Relaxed surfaces of LaSeF (P4/nmm)

Miller indices refer to the conventional cell with roughly a = 4.1 Å, c = 7.2 Å. A slab's termination, or an adsorbate's site, needn't be the most stable one. Unless it was free, the lattice is the bulk crystal's, which may come from another functional.

A (312) slab (18 F, 18 La and 18 Se atoms), relaxed in r2SCAN:
54
Lattice="9.2709 0 0 1.8163 10.8262 0 0 0 26.9033" pbc="T T F"
F 6.71 2.043 7.478
F 0.372 1.562 8.007
Se 3.556 4.952 8.023
La 7.777 0.026 8.063
Se 7.357 9.167 8.784
La 5.959 3.614 9.064
La 1.437 3.306 9.181
Se 1.824 8.603 9.237
F 8.547 4.502 9.331
F 6.397 6.057 9.277
Se 3.736 1.793 10.094
La 4.293 7.02 10.21
La 8.538 6.904 10.271
Se 7.479 1.252 10.617
F 4.588 9.469 10.645
Se 1.857 5.372 11.3
La 6.717 10.263 11.548
F 0.969 2.263 11.637
F 6.496 7.665 11.579
La 2.551 10.425 11.627
Se 5.508 4.574 11.869
Se 9.325 8.85 12.519
F 8.317 5.723 12.791
F 2.816 0.34 12.897
La 3.091 2.901 12.929
La 8.109 3.151 12.888
Se 3.571 8.026 13.144
Se 5.699 1.55 13.759
La 1.161 6.425 14.015
La 6.18 6.674 13.975
F 6.455 9.236 14.006
F 0.954 3.852 14.113
Se 9.217 0.725 14.384
Se 3.763 5.001 15.034
F 2.775 1.91 15.324
F 8.302 7.312 15.266
La 8.536 9.977 15.276
La 4.37 10.139 15.355
Se 7.414 4.204 15.603
F 4.683 0.107 16.259
Se 1.792 8.324 16.286
La 0.733 2.672 16.632
La 4.978 2.555 16.694
Se 5.535 7.783 16.809
F 2.874 3.518 17.626
F 9.995 5.074 17.573
Se 7.447 0.973 17.666
La 7.834 6.27 17.722
La 3.312 5.961 17.839
Se 1.914 0.408 18.119
La 10.765 9.55 18.84
Se 5.715 4.624 18.88
F 8.899 8.013 18.896
F 2.561 7.533 19.425

A (212) slab (14 F, 14 La and 14 Se atoms), relaxed in r2SCAN:
42
Lattice="8.2869 0 0 -2.085 9.0577 0 0 0 27.366" pbc="T T F"
Se -1.4 7.827 7.817
F 3.509 7.955 8.44
La 7.165 0.981 8.539
F 4.749 1.341 9.173
Se 6.826 3.908 9.332
La 1.162 8.482 9.319
Se 1.494 1.789 9.702
La 5.038 6.355 9.798
F 3.534 4.345 10.042
F 2.419 6.721 10.592
La 1.174 4.5 10.929
Se 6.817 0.075 11.236
Se -0.635 6.992 11.301
La 4.897 2.632 11.375
F 3.601 0.333 11.629
F 2.547 2.987 12.457
La 1.184 0.754 12.584
Se 4.728 5.412 12.733
Se -0.672 3.182 12.962
La 2.857 7.805 13.177
F 1.523 5.588 13.253
F 0.456 8.22 14.113
La -0.878 6.004 14.189
Se 4.736 1.569 14.404
Se 5.538 8.396 14.633
La 2.88 3.997 14.782
F 1.516 1.764 14.909
F 0.463 4.417 15.737
La 7.454 2.119 15.991
Se 5.533 4.676 16.13
Se 2.614 6.816 16.065
La 2.89 0.251 16.437
F -0.44 7.087 16.774
F 0.53 0.405 17.324
La 5.228 7.453 17.568
Se 2.57 2.961 17.664
Se 5.525 0.842 18.034
La 0.817 5.326 18.047
F -0.685 3.41 18.193
La 5.186 3.77 18.827
F 6.757 5.853 18.926
Se 3.379 5.981 19.549

A (321) slab (20 F, 20 La and 20 Se atoms), relaxed in r2SCAN:
60
Lattice="9.2709 0 0 -0.0474 11.738 0 0 0 27.0944" pbc="T T F"
F 6.575 1.221 8.044
La 7.587 10.902 8.064
Se 5.426 8.89 8.162
F 6.44 4.303 8.409
Se 0.014 8.509 8.45
F 0.217 0.654 8.654
La 6.91 6.466 9.111
La 2.397 6.792 9.225
Se 0.128 4.836 9.4
Se 3.559 4.067 9.592
La 6.064 2.491 9.961
F 2.708 9.015 10.141
La 1.292 2.142 10.174
Se 3.729 0.448 10.515
F 4.603 6.929 10.506
Se 7.285 11.299 10.847
F 6.47 4.812 11.053
La 4.858 9.425 11.214
La 0.638 9.656 11.298
F 8.331 2.573 11.43
Se 7.5 7.783 11.725
F 0.906 0.364 12.084
Se 1.693 6.853 12.053
La 8.583 4.947 12.414
La 4.335 5.268 12.403
F 2.745 9.924 12.739
Se 1.928 3.357 12.874
Se 5.488 2.515 13.083
F 4.603 7.707 13.24
La 8.029 0.886 13.542
La 3.105 0.594 13.552
F 6.484 5.51 13.854
Se 5.599 10.702 14.011
Se 9.159 9.86 14.22
F 8.342 3.294 14.355
La 6.752 7.949 14.691
La 2.505 8.271 14.68
F 0.957 1.115 15.011
Se 0.123 6.364 15.042
Se 3.587 5.435 15.37
F 2.756 10.645 15.664
La 1.178 3.561 15.797
La 6.229 3.793 15.88
F 4.617 8.406 16.041
Se 3.802 1.918 16.247
Se 7.406 1.032 16.579
F 6.484 6.289 16.588
La 0.524 11.076 16.921
F 8.379 4.203 16.954
La 5.023 10.727 17.133
Se 7.528 9.151 17.503
Se 1.688 8.381 17.695
La 8.69 6.426 17.869
La 4.177 6.752 17.983
F 1.647 0.826 18.441
Se 1.802 4.709 18.645
F 4.647 8.915 18.685
Se 5.661 4.327 18.932
La 3.5 2.315 19.03
F 4.56 0.259 19.051

A (100) slab (8 F, 8 La and 8 Se atoms), relaxed in r2SCAN:
24
Lattice="4.1567 0 0 0 7.169 0 0 0 30.1883" pbc="T T F"
F 3.117 5.696 6.906
Se 1.039 2.269 7.767
La 1.039 5.168 7.878
La 3.117 1.577 9.837
F 1.039 7.044 9.823
Se 3.117 4.63 9.975
Se 1.039 2.473 11.964
La 1.039 5.625 12.005
F 3.117 7.151 11.962
La 3.117 1.57 14.036
Se 3.117 4.668 14.062
F 1.039 7.165 14.062
F 3.117 0.004 16.127
Se 1.039 2.501 16.126
La 1.039 5.599 16.152
F 1.039 0.018 18.226
La 3.117 1.544 18.183
Se 3.117 4.695 18.225
Se 1.039 2.539 20.213
F 3.117 0.125 20.365
La 1.039 5.592 20.352
La 3.117 2.001 22.31
Se 3.117 4.9 22.422
F 1.039 1.473 23.282

A (212) slab (14 F, 14 La and 14 Se atoms), relaxed in r2SCAN:
42
Lattice="8.2869 0 0 -2.085 9.0577 0 0 0 27.0169" pbc="T T F"
F 5.014 4.407 7.846
Se 4.256 0.752 7.939
F 7.554 2.554 7.998
La -1.023 4.85 8.196
Se -1.664 7.583 9.087
La 3.639 3.169 9.301
Se 1.626 5.441 9.323
La 6.913 0.921 9.617
F 3.573 7.967 10.158
La 1.166 8.339 10.373
Se 6.529 3.896 10.796
F 4.586 1.485 10.923
Se 1.383 1.745 10.898
La 4.923 6.469 11.496
F 3.577 4.201 11.584
La 1.22 4.571 12.325
F 2.537 6.751 12.324
Se -0.622 6.99 12.642
Se 6.831 0.136 12.738
La 4.91 2.531 13.146
F 3.61 0.367 13.218
F 2.539 2.956 13.798
La 1.239 0.792 13.871
Se -0.682 3.187 14.278
Se 4.685 5.391 14.375
F 1.527 5.629 14.692
La 2.844 7.809 14.692
F 0.487 8.179 15.433
La -0.859 5.911 15.52
Se 4.766 1.578 16.119
F 1.562 1.838 16.094
Se 5.821 8.485 16.22
La 2.898 4.042 16.644
F 0.491 4.413 16.859
La 7.523 2.402 17.4
La 2.51 0.154 17.716
Se 2.438 6.94 17.694
Se 5.728 4.797 17.93
La 5.087 7.53 18.821
F 6.882 0.769 19.019
Se 1.893 2.57 19.078
F -0.95 7.974 19.171
